Relaxed structures: amorphous Ta66Hf28La6 oxide

A learned potential made each cell by melting and quenching, and DFT then relaxed it at 0 K.

A cell of the glass, with its volume free (Hf8La2O69Ta20), relaxed in r2SCAN+rVV10:
99
Lattice="10.8225 0 0 0 10.8225 0 0 0 10.8225" pbc="T T T"
O 8.28 3.818 0.005
O 5.809 4.949 0.062
O 7.338 10.564 0.125
O 1.234 7.192 0.337
O 9.675 8.853 0.436
O 9.919 1.236 0.638
O 3.847 2.593 0.69
Hf 7.758 5.652 0.706
O 1.931 0.66 1.239
Ta 5.544 3.33 1.224
O 4.051 7.073 1.246
Hf 0.01 10.373 1.224
Ta 2.407 6.171 1.277
O 3.82 9.9 1.27
O 1.921 4.274 1.534
O 9.491 5.468 1.649
O 7.356 7.883 1.565
O 6.465 1.916 2.006
Ta 5.291 8.342 1.961
O 6.983 4.623 2.336
O 4.473 4.244 2.516
O 1.185 9.457 2.595
O 9.566 10.635 2.79
Ta 2.758 10.424 2.94
O 6.118 9.971 3.005
O 2.151 6.541 3.11
O 3.945 1.139 3.214
O 9.36 2.919 3.257
O 5.7 7.015 3.328
Ta 9.175 4.834 3.377
O 3.937 8.907 3.439
O 0.961 1.361 3.589
Ta 6.126 1.035 3.689
La 8.262 8.951 3.713
La 2.564 3.086 3.755
O 9.323 6.915 3.777
Hf 5.678 5.065 4.004
Ta 9.942 1.256 4.058
O 7.875 0.818 4.312
O 10.808 4.937 4.267
O 5.813 2.902 4.407
O 3.61 4.988 4.75
O 7.7 5.183 4.713
Ta 2.661 6.593 5.002
O 2.723 10.255 5.036
O 1.208 8.053 5.099
O 10.536 10.425 5.212
O 5.399 0.591 5.44
Hf 10.477 6.743 5.365
Hf 4.761 9.437 5.396
O 4.038 7.52 5.727
O 6.746 9.06 5.675
O 9.858 1.94 5.863
O 3.561 2.244 6.007
O 9.357 8.26 6.044
O 5.689 4.815 6.123
Ta 1.16 9.834 6.142
O 1.419 5.876 6.327
Hf 5.51 2.62 6.412
O 1.218 3.237 6.391
O 7.611 3.185 6.53
Ta 7.493 5.263 6.748
O 9.481 5.417 6.686
O 8.554 10.72 6.999
O 1.573 0.597 7.211
O 7.269 7.036 7.193
Ta 8.007 8.913 7.168
Ta 8.632 1.787 7.278
O 4.386 9.456 7.346
Ta 2.375 2.296 7.458
O 6.496 1.345 7.716
Hf 0.339 4.704 7.697
O 0.868 8.794 7.703
O 4.363 3.436 8.123
O 9.889 3.053 8.309
O 6.788 4.721 8.493
O 4.726 6.738 8.614
O 1.887 3.816 8.701
O 6.725 9.376 8.735
O 0.163 6.245 8.888
O 9.123 8.703 8.859
Ta 4.777 8.645 8.989
Ta 5.027 4.952 9.11
O 8.456 1.316 9.227
O 2.484 1.583 9.547
Hf 0.21 8.129 9.496
Ta 6.462 0.758 9.584
O 3.099 8.852 9.741
O 4.683 10.802 9.671
O 7.773 6.868 10.003
O 1.022 9.991 10.237
O 6.031 2.381 10.286
Ta 9.542 2.604 10.291
O 3.286 5.039 10.364
Ta 7.835 8.71 10.508
Ta 2.831 10.678 10.524
O 0.384 3.383 10.635
Ta 2.302 3.369 10.614
O 5.706 8.501 10.778

A cell of the glass, with its volume free (Hf8La2O69Ta20), relaxed in r2SCAN+rVV10:
99
Lattice="11.1576 0 0 0 11.1576 0 0 0 11.1576" pbc="T T T"
Hf 5.118 7.287 0.028
O 3.375 3.422 0.148
Ta 5.158 4.05 0.117
Ta 1.456 3.721 0.173
O 10.718 3.358 0.552
O 6.056 5.576 0.642
Ta 9.239 7.39 0.725
O 7.044 7.754 0.819
O 2.909 10.516 0.752
Ta 4.897 10.753 0.847
O 11.085 7.405 0.851
O 1.586 1.819 0.994
Hf 1.796 6.632 1.08
O 6.817 10.462 1.224
O 8.982 5.717 1.585
O 3.85 6.649 1.554
O 8.966 9.039 1.633
O 5.862 3.062 1.655
O 1.731 4.734 1.881
O 4.936 8.909 1.881
Ta 6.995 8.741 2.497
O 4.525 0.429 2.586
O 2 7.448 2.991
O 8.421 3.169 3.057
O 10.81 3.763 3.229
Ta 3.826 7.824 3.176
Ta 9.264 5.057 3.33
Ta 6.527 3.42 3.364
O 5.776 7.301 3.477
O 9.511 0.729 3.566
O 1.949 1.165 3.613
O 7.287 5.247 3.707
La 2.194 3.582 3.835
O 4.805 4.471 3.83
O 6.834 10.201 3.766
O 8.194 8.02 3.873
O 10.409 6.363 4.031
Ta 3.444 0.352 4.135
O 6.521 1.673 4.148
O 3.498 9.491 4.135
Ta 10.043 2.41 4.385
Ta 8.025 0.171 4.697
Ta 5.61 5.868 4.994
O 3.975 7.12 5.078
O 4.143 1.855 5.168
O 9.389 4.238 5.243
O 0.31 2.429 5.556
O 6.548 3.724 5.566
O 1.494 4.791 5.595
O 8.964 9.998 5.593
O 8.657 1.844 5.667
Hf 0.268 6.377 5.754
O 6.997 6.765 5.825
O 1.293 8.031 5.81
Ta 8.297 8.174 5.816
O 2.874 10.837 5.972
O 6.611 0.211 6.148
Ta 5.872 1.903 6.122
Hf 3.001 8.767 6.239
O 9.727 7.334 6.615
O 4.907 5.415 6.782
Hf 8.409 3.717 6.916
O 2.138 1.906 7.273
Hf 0.851 3.513 7.372
O 7.339 8.785 7.363
O 10.978 5.283 7.456
O 7.03 2.414 7.643
O 4.584 9.69 7.558
Ta 3.075 0.461 7.769
O 4.825 1.302 7.823
O 8.111 5.408 7.774
O 2.966 7.42 7.928
O 9.979 2.871 7.981
O 2.065 9.813 8.007
O 2.564 4.543 8.055
Ta 3.852 5.794 8.286
Ta 5.98 9.171 8.646
Hf 9.64 6.256 8.678
O 0.224 7.49 8.823
O 5.612 7.364 9.092
O 7.088 10.688 9.298
Hf 6.478 1.531 9.374
Ta 1.59 8.517 9.368
O 0.81 3.067 9.498
O 2.541 0.706 9.59
O 6.021 3.44 9.792
O 9.552 4.718 9.913
Ta 10.014 2.847 10.04
O 4.249 5.561 10.131
O 8.998 7.727 10.059
O 8.303 1.829 10.235
O 5.12 9.381 10.493
O 0.66 9.738 10.485
O 10.718 0.894 10.59
O 1.389 5.451 10.628
O 2.732 7.799 10.712
O 5.169 1.015 10.832
La 8.862 10.677 10.944
Ta 1.49 0.33 11.068

A cell of the glass, with its volume free (Hf9La2O71Ta20), relaxed in r2SCAN+rVV10:
102
Lattice="11.0935 0 0 0 11.0935 0 0 0 11.0935" pbc="T T T"
Hf 2.263 6.971 0.252
O 3.295 10.759 0.275
O 3.699 5.201 0.644
O 6.32 6.496 0.788
O 7.241 0.579 1.037
Ta 9.225 3.4 1.112
O 2.281 2.594 1.221
O 0.17 10.025 1.514
O 9.085 7.294 1.55
O 10.359 4.73 1.741
O 0.876 7.217 1.676
Hf 0.68 0.849 1.821
O 10.079 1.912 1.798
O 7.584 3.153 1.917
Ta 3.641 3.783 1.943
O 3.565 7.584 1.949
O 4.891 2.379 2.016
Ta 5.298 6.963 2.329
Ta 6.514 1.559 2.48
O 6.307 8.548 2.533
Ta 10.452 6.428 2.654
O 2.402 0.101 2.799
O 4.964 5.061 2.898
La 1.864 8.88 3.247
O 6.043 10.951 3.199
O 1.061 2.123 3.609
O 2.889 4.033 3.645
O 0.604 5.271 3.753
O 8.957 6.3 3.833
O 10.982 7.721 4.112
O 7.008 2.063 4.255
O 5.472 6.997 4.294
Ta 6.103 9.371 4.264
Ta 2.3 0.834 4.573
O 4.234 9.363 4.589
O 4.194 1.191 4.708
Ta 1.042 3.752 4.729
O 0.735 10.704 4.669
O 2.846 6.913 4.827
O 8.073 8.841 4.77
Hf 4.252 5.33 4.889
Ta 9.262 7.378 5.392
O 10.415 3.385 5.457
O 5.23 3.714 5.477
Ta 5.707 1.91 5.648
O 6.562 10.878 5.663
O 2.092 2.401 5.839
O 2.062 4.87 6.047
O 8.177 5.702 6.038
O 10.633 5.967 6.025
Ta 1.244 6.91 6.03
O 1.954 8.741 6.005
Hf 4.022 8.207 6.303
O 2.55 11.046 6.347
O 6.064 8.548 6.406
O 10.749 8.255 6.467
O 9.468 10.625 6.548
Hf 0.478 10.126 6.633
O 4.822 6.298 6.685
Ta 7.773 9.825 6.755
Ta 9.718 4.479 6.906
O 8.318 7.957 7.137
O 6.597 1.88 7.283
Hf 6.81 6.467 7.323
O 0.473 1.057 7.375
O 4.215 2.141 7.448
Ta 2.359 1.454 7.594
O 1.982 6.746 7.711
O 8.769 3.135 7.882
O 0.131 4.315 7.957
O 6.551 4.436 8.026
O 3.796 9.035 8.061
O 8.877 5.638 8.424
Hf 2.043 4.808 8.524
O 7.633 10.432 8.497
La 9.638 1.084 8.609
Ta 5.573 2.759 8.786
O 0.117 10.047 8.764
O 2.788 0.134 8.962
O 2.01 2.722 9.032
O 4.054 4.648 8.95
Ta 8.071 4.27 9.436
O 6.735 6.783 9.354
O 6.934 1.577 9.665
Ta 3.608 9.528 9.881
O 5.397 10.214 10.046
O 4.455 2.2 10.195
O 1.508 5.6 10.201
Hf 5.158 5.774 10.215
O 4.019 7.578 10.346
O 9.879 8.137 10.346
O 9.252 2.927 10.354
O 6.319 4.059 10.366
Ta 7.152 10.821 10.426
O 1.735 8.778 10.529
O 9.263 10.794 10.528
Hf 2.712 1.407 10.641
Ta 10.918 9.752 10.598
O 0.722 0.727 10.892
O 8.572 5.266 11.019
Ta 8.257 7.31 10.994
O 7.429 8.969 11.032

A cell of the glass, with its volume free (Hf9LaO72Ta21), relaxed in r2SCAN+rVV10:
103
Lattice="11.0972 0 0 0 11.0972 0 0 0 11.0972" pbc="T T T"
Ta 7.664 4.852 0.216
O 2.442 9.89 0.307
O 9.092 6.293 0.378
O 2.06 1.683 0.546
O 6.681 6.344 0.682
O 8.732 9.486 0.699
O 7.565 1.327 0.764
O 10.244 2.213 0.838
O 0.179 7.858 0.924
O 0.239 10.906 0.882
Hf 1.781 3.782 0.976
O 10.942 4.743 1.132
Ta 8.073 7.775 1.254
Hf 9.297 0.283 1.502
Hf 3.413 0.423 1.52
O 5.216 1.636 1.5
Hf 4.439 7.934 1.545
O 8.085 3.955 1.806
Ta 1.015 9.37 1.894
O 4.745 9.992 1.902
O 3.414 4.033 1.964
O 2.528 7.952 2.122
O 6.466 8.38 2.073
O 4.714 6.221 2.479
Hf 10.031 3.539 2.632
O 0.931 3.103 2.716
O 7.454 10.86 2.73
O 10.252 9.894 2.787
O 2.265 10.406 2.782
O 9.047 1.703 2.938
Hf 6.903 1.774 2.851
O 8.823 7.487 2.898
O 3.123 1.532 3.232
Ta 5.971 9.818 3.44
Ta 4.006 4.903 3.614
O 10.323 5.434 3.631
O 5.384 3.197 3.854
O 0.836 8.611 3.948
O 5.483 0.515 4.039
O 4.409 8.634 3.988
O 0.4 0.551 4.085
O 2.526 6.031 4.132
Ta 2.657 7.901 4.293
Hf 1.211 2.303 4.555
O 10.421 3.155 4.627
Ta 9.283 6.54 4.596
O 7.564 2.471 4.699
O 7.038 8.797 4.652
Ta 10.681 10.112 4.702
Ta 4.143 1.828 4.804
O 7.756 5.582 4.763
O 2.987 3.431 4.878
O 5.127 5.385 5.056
O 9.557 8.438 5.443
O 9.057 10.96 5.389
Hf 6.568 4.102 5.526
O 2.676 0.896 5.69
Hf 9.227 1.977 5.786
O 2.477 8.075 6.081
O 0.09 1.592 6.347
Ta 7.874 9.225 6.315
O 5.367 1.886 6.372
O 0.623 10.098 6.425
O 9.893 6.17 6.544
O 6.448 10.488 6.584
O 8.443 3.888 6.674
Ta 1.494 0.569 7.27
O 5.807 4.236 7.389
O 7.092 7.849 7.403
O 8.078 1.547 7.457
O 2.196 2.494 7.533
O 1.726 5.506 7.556
La 0.732 7.7 7.591
Ta 6.427 0.899 7.71
O 10.797 3.625 7.939
Ta 9.485 4.874 7.926
O 8.78 9.935 7.864
O 4.916 9.21 8.433
O 2.803 10.775 8.361
Ta 1.634 3.949 8.483
O 0.518 0.789 8.919
O 5.465 2.143 9.02
Ta 5.222 4.17 9.105
Ta 6.02 7.868 9.065
O 10.654 6.019 9.231
O 5.552 6.055 9.28
O 2.248 8.185 9.261
O 3.416 4.072 9.405
O 6.865 0.123 9.512
O 8.278 4.677 9.463
O 10.493 8.78 9.536
Ta 3.362 9.534 9.718
Ta 9.021 9.77 9.729
O 7.557 8.341 10.049
O 0.884 3.224 10.183
O 9.579 0.369 10.386
O 4.456 0.184 10.667
Ta 0.325 1.347 10.716
O 4.716 8.226 10.669
Ta 5.957 1.351 10.799
O 6.164 3.637 10.813
O 1.83 5.623 11.023
Ta 0.078 6.251 11.079

A cell of the glass, with its volume free (Hf8La2O69Ta20), relaxed in r2SCAN+rVV10:
99
Lattice="10.875 0 0 0 10.875 0 0 0 10.875" pbc="T T T"
Hf 1.944 1.811 0.109
O 4.818 6.792 0.081
O 8.612 3.664 0.435
Ta 2.974 7.644 0.438
O 6.6 9.16 0.396
O 1.133 7.872 0.537
O 3.689 0.634 0.659
Ta 6.487 7.298 0.73
Hf 10.09 7.459 0.789
O 3.313 3.174 0.928
Hf 8.096 10.555 0.894
O 9.634 9.391 0.967
O 6.939 1.521 1.206
Ta 5.12 2.134 1.218
O 3.37 9.023 1.635
O 5.472 3.904 1.828
O 3.208 6.24 1.944
O 8.232 7.275 1.864
O 1.487 1.42 2.084
O 9.283 1.054 2.227
Hf 8.35 3.005 2.249
Ta 3.596 4.47 2.373
O 10.611 6.209 2.442
O 5.961 6.823 2.605
Hf 3.175 10.788 2.694
O 1.791 4.042 2.822
O 4.45 1.478 2.861
O 7.507 10.145 2.851
O 10.274 3.147 2.969
Ta 10.86 1.162 3.294
O 8.28 4.881 3.352
O 1.231 10.345 3.366
Ta 0.301 4.889 3.588
Ta 7.624 6.584 3.615
O 7.055 2.556 3.752
O 4.337 9.632 3.915
O 4.102 4.683 4.176
La 4.122 7.248 4.19
O 8.664 7.987 4.428
Ta 8.182 9.869 4.497
O 10.079 10.354 4.471
O 1.517 5.966 4.617
O 2.761 0.133 5.137
O 0.025 1.82 5.069
O 2.171 8.33 5.067
O 6.489 6.705 5.247
O 6.491 9.302 5.223
Ta 0.991 9.759 5.268
O 5.358 0.994 5.415
O 2.561 2.752 5.436
O 10.501 4.491 5.415
Ta 6.787 2.262 5.524
O 7.908 0.583 5.689
Ta 4.658 10.159 5.765
O 8.399 3.088 6.234
Hf 3.65 4.227 6.23
O 10.872 8.28 6.205
O 5.647 3.631 6.32
O 3.511 6.242 6.282
Ta 1.462 6.807 6.43
O 4.671 8.319 6.463
Ta 10.205 3.086 6.622
Ta 2.493 1.401 6.747
Ta 6.749 7.997 6.814
O 1.088 10.71 6.907
O 8.432 9.307 7.061
O 1.792 4.91 7.31
O 8.287 6.885 7.314
O 3.737 10.82 7.348
O 0.899 2.185 7.577
O 6.171 9.978 7.575
O 6.571 1.672 7.717
O 3.744 2.55 7.659
O 2.305 7.886 7.659
O 9.523 1.229 7.773
Ta 7.806 0.22 7.856
O 0.114 6.531 7.928
Ta 9.718 7.976 7.994
O 10.106 4.092 8.306
O 4.516 4.91 8.287
Hf 3.984 6.957 8.312
O 5.94 7.439 8.405
Ta 5.554 3.302 8.457
Ta 0.25 0.526 8.753
O 7.189 4.058 8.764
O 10.471 9.663 8.755
Ta 1.044 5.045 9.175
O 2.177 0.674 9.259
La 4.632 10.579 9.459
O 7.831 0.058 9.703
O 3.591 8.575 9.737
Hf 8.718 4.827 9.789
O 2.485 6.171 9.763
O 9.292 7.597 9.758
O 1.554 3.459 9.93
O 5.188 2.27 10.032
O 0.003 1.196 10.478
O 10.59 5.583 10.476
O 7.411 6.1 10.567
